Relaxed crystal structures

In(TeO3)Br (P21/c), relaxed in HSE06+D3:
{"group": "P2_1/c", "cell": {"a": 8.496, "b": 6.835, "c": 7.156, "beta": 103.33}, "sites": [["In", "4e", 0.1742, 0.2498, 0.298], ["Te", "4e", 0.1965, 0.7297, 0.5542], ["Br", "4e", 0.4169, 0.2062, 0.616], ["O", "4e", 0.0301, 0.2152, 0.5084], ["O", "4e", 0.1759, 0.5555, 0.7514], ["O", "4e", 0.1794, 0.5549, 0.347]]}

In2TeO6 (P321), relaxed in HSE06+D3:
{"group": "P321", "cell": {"a": 8.857, "c": 4.797}, "sites": [["In", "3e", 0.3698, 0, 0], ["In", "3f", 0.7063, 0, 0.5], ["Te", "1a", 0, 0, 0], ["Te", "2d", "1/3", "2/3", 0.5082], ["O", "6g", 0.0863, 0.2056, 0.7803], ["O", "6g", 0.4114, 0.5402, 0.7321], ["O", "6g", 0.2395, 0.7792, 0.2846]]}

InTcO4(TeO3) (P-3), relaxed in HSE06+D3:
{"group": "P-3", "cell": {"a": 5.498, "c": 12.399}, "sites": [["In", "2c", 0, 0, 0.2154], ["Te", "2d", "1/3", "2/3", 0.0683], ["Tc", "2d", "2/3", "1/3", 0.3785], ["O", "6g", 0.0499, 0.6964, 0.1364], ["O", "6g", 0.9047, 0.2433, 0.3342], ["O", "2d", "2/3", "1/3", 0.5127]]}

In2TeO6 (P42/mnm), relaxed in HSE06+D3:
{"group": "P4_2/mnm", "cell": {"a": 4.765, "c": 9.558}, "sites": [["Te", "2a", 0, 0, 0], ["In", "4e", 0, 0, 0.3346], ["O", "4f", 0.2843, 0.2843, 0], ["O", "8j", 0.3137, 0.3137, 0.3486]]}

InGaTeO6 (P42nm), relaxed in HSE06+D3:
{"group": "P4_2nm", "cell": {"a": 4.65, "c": 9.23}, "sites": [["Te", "2a", 0, 0, 0], ["In", "2a", 0, 0, 0.3344], ["Ga", "2a", 0, 0, 0.6653], ["O", "4c", 0.2915, 0.2915, 0.0092], ["O", "4c", 0.3188, 0.3188, 0.3375], ["O", "4c", 0.301, 0.301, 0.6512]]}

ZnIn2Te2O10 (P42/mnm), relaxed in HSE06+D3:
{"group": "P4_2/mnm", "cell": {"a": 4.72, "c": 15.62}, "sites": [["Zn", "2a", 0, 0, 0], ["In", "4e", 0, 0, 0.1958], ["Te", "4e", 0, 0, 0.4013], ["O", "4f", 0.3145, 0.3145, 0], ["O", "8j", 0.3126, 0.3126, 0.1902], ["O", "8j", 0.2831, 0.2831, 0.4042]]}

MgIn2Te2O10 (P42/mnm), relaxed in HSE06+D3:
{"group": "P4_2/mnm", "cell": {"a": 4.704, "c": 15.618}, "sites": [["Mg", "2a", 0, 0, 0], ["In", "4e", 0, 0, 0.1957], ["Te", "4e", 0, 0, 0.4017], ["O", "4f", 0.3129, 0.3129, 0], ["O", "8j", 0.3127, 0.3127, 0.1901], ["O", "8j", 0.2837, 0.2837, 0.4052]]}

CdIn2Te2O10 (P42/mnm), relaxed in HSE06+D3:
{"group": "P4_2/mnm", "cell": {"a": 4.824, "c": 15.715}, "sites": [["Cd", "2a", 0, 0, 0], ["In", "4e", 0, 0, 0.1981], ["Te", "4e", 0, 0, 0.3993], ["O", "4f", 0.3242, 0.3242, 0], ["O", "8j", 0.3112, 0.3112, 0.1904], ["O", "8j", 0.2755, 0.2755, 0.3977]]}

ZnIn2Te2O10 (P42/mnm), relaxed in r2SCAN:
{"group": "P4_2/mnm", "cell": {"a": 4.754, "c": 15.759}, "sites": [["Zn", "2a", 0, 0, 0], ["In", "4e", 0, 0, 0.1956], ["Te", "4e", 0, 0, 0.4012], ["O", "4f", 0.3134, 0.3134, 0], ["O", "8j", 0.3126, 0.3126, 0.1905], ["O", "8j", 0.284, 0.284, 0.4044]]}

ZnIn2Te2O10 (Pbcn), relaxed in HSE06+D3:
{"group": "Pbcn", "cell": {"a": 4.637, "b": 28.327, "c": 5.212}, "sites": [["In", "4c", 0, 0.0346, 0.25], ["In", "4c", 0, 0.2321, 0.25], ["Te", "4c", 0, 0.43, 0.25], ["Zn", "4c", 0, 0.6343, 0.25], ["Te", "4c", 0, 0.8316, 0.25], ["O", "8d", 0.2948, 0.0779, 0.4438], ["O", "8d", 0.2714, 0.2832, 0.41], ["O", "8d", 0.2532, 0.4743, 0.4007], ["O", "8d", 0.2788, 0.6744, 0.4478], ["O", "8d", 0.2538, 0.8788, 0.4028]]}

ZnIn2Te2O10 (P-421m), relaxed in HSE06+D3:
{"group": "P-42_1m", "cell": {"a": 4.702, "c": 15.768}, "sites": [["Zn", "2c", 0, 0.5, 0.8463], ["Te", "2c", 0, 0.5, 0.0479], ["In", "2c", 0, 0.5, 0.2479], ["In", "2c", 0, 0.5, 0.4496], ["Te", "2c", 0, 0.5, 0.6539], ["O", "4e", 0.3091, 0.8091, 0.8664], ["O", "4e", 0.3015, 0.8015, 0.0426], ["O", "4e", 0.3134, 0.8134, 0.2536], ["O", "4e", 0.3133, 0.8133, 0.439], ["O", "4e", 0.2856, 0.7856, 0.6524]]}
